Relaxed structures: Fm-3m LaS(100) on Fm-3m NbC(100)

5 cells of LaS(100) on 9 of NbC(100), with [031] along [011]; the film is strained by +2.4% and +2.4% in the plane and −0.8% along its normal. The learned potential PET-MAD placed the film on the substrate, for up to three pairs of terminations. DFT then relaxed up to 6 Å on each side of the interface, with the rest of the substrate held and the rest of the film rigid, and the same atoms of each slab alone.

The interface (54 C, 20 La, 54 Nb and 20 S atoms), relaxed in r2SCAN+rVV10:
148
Lattice="9.493 0 0 0 9.493 0 0 0 38.4" pbc="T T F"
C 0.004 0 7.663
C 3.168 0 7.663
C 6.332 0 7.663
C 0.004 3.164 7.663
C 3.168 3.164 7.663
C 6.332 3.164 7.663
C 0.004 6.329 7.663
C 3.168 6.329 7.663
C 6.332 6.329 7.663
Nb 1.586 1.585 7.88
Nb 4.75 1.585 7.88
Nb 7.915 1.585 7.88
Nb 1.586 4.749 7.88
Nb 4.75 4.749 7.88
Nb 7.915 4.749 7.88
Nb 1.586 7.913 7.88
Nb 4.75 7.913 7.88
Nb 7.915 7.913 7.88
C 1.584 1.581 9.944
C 4.748 1.581 9.944
C 7.913 1.581 9.944
C 1.584 4.746 9.944
C 4.748 4.746 9.944
C 7.913 4.746 9.944
C 1.584 7.91 9.944
C 4.748 7.91 9.944
C 7.913 7.91 9.944
Nb 0.002 0 10
Nb 3.166 0 10
Nb 6.331 0 10
Nb 0.002 3.164 10
Nb 3.166 3.164 10
Nb 6.331 3.164 10
Nb 0.002 6.328 10
Nb 3.166 6.328 10
Nb 6.331 6.328 10
C 0 0 12.197
C 3.164 0 12.197
C 6.329 0 12.197
Nb 1.582 1.582 12.197
Nb 4.747 1.582 12.197
Nb 7.911 1.582 12.197
C 0 3.164 12.197
C 3.164 3.164 12.197
C 6.329 3.164 12.197
Nb 1.582 4.747 12.197
Nb 4.747 4.747 12.197
Nb 7.911 4.747 12.197
C 0 6.329 12.197
C 3.164 6.329 12.197
C 6.329 6.329 12.197
Nb 1.582 7.911 12.197
Nb 4.747 7.911 12.197
Nb 7.911 7.911 12.197
C 1.594 1.581 14.41
C 4.737 1.583 14.414
C 7.908 1.582 14.393
Nb 9.478 3.158 14.45
C 1.574 4.744 14.406
C 4.754 4.741 14.413
C 7.913 4.757 14.415
C 1.583 7.915 14.404
C 4.752 7.915 14.414
C 7.905 7.898 14.418
Nb 6.339 0.014 14.46
Nb 9.486 -0.001 14.45
Nb 6.331 3.145 14.457
Nb 3.172 3.196 14.459
Nb 0.027 6.33 14.46
Nb 3.163 6.324 14.46
Nb 6.307 6.324 14.464
Nb 3.173 9.476 14.46
Nb 1.587 1.57 16.61
Nb 4.676 1.608 16.622
Nb 7.983 1.562 16.589
Nb 1.563 4.672 16.607
Nb 4.788 4.775 16.624
Nb 7.887 4.795 16.624
Nb 4.784 7.859 16.63
Nb 7.856 7.878 16.63
Nb 1.588 7.985 16.605
C 6.319 0.026 16.664
C 6.339 3.142 16.654
C 3.176 3.179 16.688
C 9.476 3.172 16.663
C 0.022 6.336 16.668
C 3.136 6.321 16.65
C 6.33 6.324 16.721
C 3.187 9.475 16.69
C 9.476 9.47 16.67
Nb 6.3 0.041 18.713
Nb 6.388 3.143 18.695
Nb 9.486 3.125 18.735
Nb 3.129 6.298 18.681
Nb 0.027 6.382 18.727
Nb 9.487 9.483 18.742
Nb 3.129 3.182 18.781
Nb 3.191 9.489 18.773
C 7.895 1.562 18.869
Nb 6.335 6.297 18.866
C 1.615 7.896 18.923
C 4.776 1.621 18.995
C 1.545 4.769 18.953
C 1.577 1.574 19.082
C 4.735 4.707 19.091
C 7.952 4.729 19.084
C 4.72 7.898 19.065
C 7.908 7.94 19.086
La 5.214 3.069 21.638
La 9.096 4.913 21.623
La 1.501 1.234 21.704
La 3.515 7.025 21.68
La 7.382 8.715 21.664
S 6.288 5.96 21.933
S 4.372 0.273 22.006
S 8.152 2.121 22.019
S 2.475 4.042 21.99
S 0.647 7.8 22.021
S 5.334 3.093 24.711
S 9.128 4.977 24.717
S 3.444 6.878 24.715
S 7.239 8.775 24.728
La 4.389 0.236 24.843
S 1.536 1.188 24.753
La 8.175 2.138 24.836
La 2.49 4.034 24.836
La 6.292 5.937 24.836
La 0.588 7.822 24.842
S 4.385 0.235 27.719
La 1.54 1.183 27.731
S 8.182 2.134 27.719
La 5.338 3.082 27.731
S 2.486 4.033 27.719
La 9.135 4.98 27.731
S 6.283 5.931 27.719
La 3.439 6.879 27.731
S 0.588 7.83 27.719
La 7.236 8.778 27.731
La 4.386 0.233 30.495
La 8.183 2.131 30.495
La 2.487 4.03 30.495
La 6.284 5.928 30.495
La 0.589 7.827 30.495
S 1.539 1.184 30.735
S 5.336 3.082 30.735
S 9.133 4.981 30.735
S 3.438 6.879 30.735
S 7.235 8.778 30.735

The strained slab of Fm-3m LaS(100) alone (20 La and 20 S atoms), relaxed in r2SCAN+rVV10:
40
Lattice="9.493 0 0 0 9.493 0 0 0 22.4" pbc="T T F"
S 4.386 0.215 6.714
S 8.183 2.114 6.714
S 2.487 4.012 6.715
S 6.284 5.911 6.714
S 0.588 7.809 6.714
La 1.538 1.164 6.951
La 5.335 3.062 6.952
La 9.132 4.962 6.952
La 3.436 6.86 6.952
La 7.233 8.759 6.951
La 4.386 0.215 9.725
La 8.182 2.114 9.725
La 2.488 4.012 9.726
La 6.285 5.91 9.725
La 0.589 7.809 9.725
S 1.538 1.164 9.752
S 5.335 3.063 9.753
S 9.133 4.961 9.752
S 3.437 6.86 9.752
S 7.234 8.758 9.752
S 4.385 0.214 12.645
S 8.182 2.113 12.645
S 2.486 4.012 12.645
S 6.283 5.91 12.645
S 0.587 7.809 12.645
La 1.54 1.162 12.656
La 5.337 3.061 12.656
La 9.134 4.96 12.656
La 3.439 6.858 12.656
La 7.236 8.757 12.656
La 4.386 0.212 15.421
La 8.183 2.11 15.421
La 2.487 4.009 15.421
La 6.284 5.907 15.421
La 0.588 7.806 15.421
S 1.539 1.163 15.66
S 5.336 3.061 15.66
S 9.133 4.96 15.66
S 3.437 6.859 15.66
S 7.235 8.757 15.66
